Relaxed structures from a DFT study of these cases:
- tetrakis(dimethylamido)titanium adsorbed on amorphous Si3N4 with 4.3 NH2 and 4.3 NH per nm²
- the reaction N-H* + Ti(NMe2)4 → N-Ti(NMe2)3* + HNMe2 (Ti(NMe2)4 = tetrakis(dimethylamido)titanium) on amorphous Si3N4 with 4.3 NH2 and 4.3 NH per nm²

They can include metastable forms and reference structures, such as a clean host or a free molecule. Learned potentials proposed many of the starting structures, and made any amorphous part.

A slab (C6H45N49Si31Ti), relaxed in r2SCAN+rVV10 with the first 39 atoms held:
132
Lattice="10.7284 0 0 0.5929 10.8538 0 0 0 32.5" pbc="T T F"
H 2.188 4.547 6
H 5.754 2.33 6.18
H 10.494 4.26 6.169
H 3.997 7.335 6.398
H 6.981 8.052 6.418
H 3.483 2.948 6.589
H 6.258 10.457 6.727
H 5.228 4.858 6.786
Si 1.007 4.578 6.898
H 1.956 8.568 7.009
H 10.335 1.802 7.178
N 3.734 6.919 7.282
Si 5.192 1.868 7.478
N 3.711 2.662 7.536
N 8.811 6.255 7.483
H 2.967 10.382 7.474
N 5.474 0.144 7.553
H 8.732 0.884 7.606
H 11.187 8.916 7.608
N 0.959 6.191 7.706
Si 7.428 7.49 7.714
N 8.138 0.096 7.828
Si 4.791 5.75 7.882
Si 2.231 7.385 7.867
N 10.335 8.554 8.019
N 1.193 3.546 8.276
Si 10.277 6.88 8.401
N 3.258 10.443 8.433
Si 10.619 2.415 8.501
N 6.178 6.616 8.522
Si 6.696 0.455 8.708
N 6.376 2.136 8.84
Si 2.89 3.427 8.774
Si 9.291 9.658 8.783
Si 8.696 4.95 8.914
N 7.897 8.588 8.904
N 9.094 3.269 8.985
N 3.942 4.813 9.137
N 2.371 7.853 9.543
Si 2.257 0.793 9.616
N 0.535 1.137 9.566
Si 3.485 9.26 9.629
Si 7.496 3.03 9.837
N 9.803 5.96 9.787
N 7.274 4.741 9.891
N 3.073 2.26 9.997
N 4.978 8.623 9.994
Si 6.637 8.918 10.035
Si 6.428 6.203 10.217
N 7.098 10.531 10.342
N 9.641 10.515 10.321
Si 3.917 5.1 10.82
N 3.419 10.557 10.81
Si 10.519 0.267 10.903
Si 1.964 7.071 11.101
N 7.034 7.598 11.099
N 5.016 6.28 11.249
N 2.292 5.348 11.268
Si 10.034 5.745 11.45
N 7.786 2.459 11.457
Si 8.417 10.334 11.515
Si 3.646 2.45 11.62
N 4.629 3.792 11.593
Si 4.713 7.942 11.614
N 0.958 9.684 11.625
N 10.528 4.115 11.836
N 11.109 7.055 11.76
N 3.04 7.996 12.138
N 4.731 1.272 12.241
N 10.473 1.356 12.276
Si 9.429 2.777 12.276
Si 4.371 10.709 12.263
Si 1.466 4.265 12.396
Si 10.632 8.571 12.428
N 8.954 8.864 12.39
Si 6.44 1.776 12.534
H 5.077 4.036 12.468
N 8.718 6.022 12.505
N 2.219 2.696 12.582
Si 7.905 7.509 12.564
N 5.251 9.282 12.591
Si 2.146 9.362 12.841
N 7.354 0.383 12.896
Si 1.264 1.4 13.228
H 8.603 5.334 13.241
N 2.938 10.831 13.321
H 5.88 9.167 13.374
H 7.791 10.667 13.721
N 6.193 2.85 13.844
N 8.994 3.206 13.906
N 0.869 8.789 13.883
N 1.615 4.981 13.959
N 7.026 7.575 14.037
H 6.871 3.535 14.139
H 1.274 5.926 14.066
H 6.275 6.884 14.074
H 5.316 2.872 14.336
H 8.507 2.475 14.413
H 9.84 3.409 14.431
H 0.991 8.09 14.603
H 1.349 4.403 14.744
N 0.787 1.841 14.837
H 8.708 0.385 15.111
H 10.737 1.298 15.19
H 4.814 9.096 15.364
H 9.802 9.592 15.427
H 1.551 1.744 15.497
H 8.189 5.402 15.578
H 9.924 5.579 15.848
H 3.873 7.661 15.773
C 9.208 10.414 15.833
H 6.444 1.135 15.881
Ti 7.369 8.179 15.864
N 7.82 10.035 16.024
C 4.558 8.418 16.185
C 8.933 5.729 16.304
C 6.433 0.268 16.557
N 8.722 7.111 16.676
H 5.99 10.811 16.697
N 5.742 7.809 16.759
H 9.664 10.738 16.782
H 4.004 9.006 16.931
H 8.869 5.066 17.18
H 10.719 7.511 17.25
H 6.821 0.602 17.531
H 4.744 6.12 17.531
C 9.692 7.572 17.643
C 5.438 6.913 17.848
H 9.499 8.608 17.925
H 6.351 6.446 18.217
H 9.658 6.961 18.557
H 4.96 7.446 18.684

A slab (C8H52N50Si31Ti), relaxed in r2SCAN+rVV10 with the first 39 atoms held:
142
Lattice="10.7284 0 0 0.5929 10.8538 0 0 0 32.5" pbc="T T F"
H 2.188 4.547 6
H 5.754 2.33 6.18
H 10.494 4.26 6.169
H 3.997 7.335 6.398
H 6.981 8.052 6.418
H 3.483 2.948 6.589
H 6.258 10.457 6.727
H 5.228 4.858 6.786
Si 1.007 4.578 6.898
H 1.956 8.568 7.009
H 10.335 1.802 7.178
N 3.734 6.919 7.282
Si 5.192 1.868 7.478
N 3.711 2.662 7.536
N 8.811 6.255 7.483
H 2.967 10.382 7.474
N 5.474 0.144 7.553
H 8.732 0.884 7.606
H 11.187 8.916 7.608
N 0.959 6.191 7.706
Si 7.428 7.49 7.714
N 8.138 0.096 7.828
Si 4.791 5.75 7.882
Si 2.231 7.385 7.867
N 10.335 8.554 8.019
N 1.193 3.546 8.276
Si 10.277 6.88 8.401
N 3.258 10.443 8.433
Si 10.619 2.415 8.501
N 6.178 6.616 8.522
Si 6.696 0.455 8.708
N 6.376 2.136 8.84
Si 2.89 3.427 8.774
Si 9.291 9.658 8.783
Si 8.696 4.95 8.914
N 7.897 8.588 8.904
N 9.094 3.269 8.985
N 3.942 4.813 9.137
N 2.371 7.853 9.543
Si 2.253 0.796 9.613
N 0.533 1.143 9.57
Si 3.473 9.263 9.639
Si 7.494 3.03 9.848
N 9.789 5.977 9.783
N 7.279 4.749 9.904
N 3.077 2.259 9.992
N 4.975 8.641 9.989
Si 6.623 8.933 10.007
Si 6.408 6.204 10.217
N 7.106 10.533 10.341
N 9.656 10.511 10.31
Si 3.926 5.074 10.826
N 3.394 10.563 10.81
Si 10.528 0.271 10.916
Si 2.006 7.062 11.111
N 6.94 7.645 11.146
N 4.999 6.273 11.227
N 2.312 5.332 11.298
Si 10.042 5.751 11.436
N 7.779 2.454 11.469
Si 8.436 10.291 11.491
Si 3.645 2.438 11.62
N 4.649 3.769 11.6
Si 4.786 7.946 11.628
N 0.95 9.682 11.649
N 0.413 7.033 11.749
N 10.511 4.113 11.775
N 3.081 8.01 12.138
N 4.714 1.242 12.236
N 10.469 1.358 12.29
Si 9.436 2.774 12.271
N 8.97 8.816 12.333
Si 4.316 10.699 12.283
Si 1.426 4.235 12.374
Si 10.644 8.538 12.409
Si 6.427 1.734 12.532
H 5.088 4.007 12.484
N 8.749 6.04 12.519
N 2.21 2.695 12.567
Si 7.89 7.491 12.567
N 5.22 9.285 12.692
H 6.182 9.584 12.829
N 7.257 0.265 12.86
Si 2.138 9.333 12.861
H 8.442 5.254 13.084
Si 1.281 1.404 13.289
N 2.896 10.81 13.327
H 7.595 0.01 13.775
N 6.229 2.784 13.857
N 9.048 3.287 13.89
N 0.876 8.683 13.894
N 1.296 4.785 14.014
N 6.958 7.411 13.994
H 6.962 3.4 14.175
H 0.953 5.718 14.205
H 6.239 8.069 14.245
H 9.845 3.78 14.286
H 1.062 7.814 14.39
H 8.768 2.562 14.539
H 5.461 2.661 14.496
H 2.108 4.61 14.592
H 7.346 6.947 14.8
N 1.002 1.732 14.933
H 4.21 7.682 14.88
H 9.755 9.922 15.033
H 0.622 2.62 15.217
H 9.6 6.054 15.302
H 9.483 7.818 15.288
H 4.504 10.142 15.39
H 9.038 0.763 15.505
H 0.678 0.961 15.515
H 3.083 6.774 15.89
C 9.738 6.961 15.913
C 3.764 7.629 15.883
C 9.707 10.588 15.896
N 3.057 8.848 16.211
C 3.937 9.99 16.317
N 11.089 7.065 16.414
H 2.774 0.049 16.499
H 8.779 10.386 16.457
H 4.574 7.425 16.602
H 0.617 4.984 16.655
H 8.999 6.912 16.732
Ti 1.225 8.799 16.724
N 10.889 10.443 16.719
H 4.661 9.855 17.138
C 0.688 5.917 17.236
H 10.272 1.591 17.397
H 1.703 5.992 17.63
C 10.286 0.562 17.794
H 10.732 5.817 18.093
H 0.442 0.453 18.421
H 9.394 0.459 18.431
N 1.523 8.655 18.607
H 3.605 8.571 18.723
H 10.163 8.628 18.845
C 2.734 8.517 19.373
C 11.075 8.559 19.445
H 2.763 7.555 19.91
H 11.046 7.606 19.994
H 2.824 9.306 20.137
H 11.043 9.365 20.193
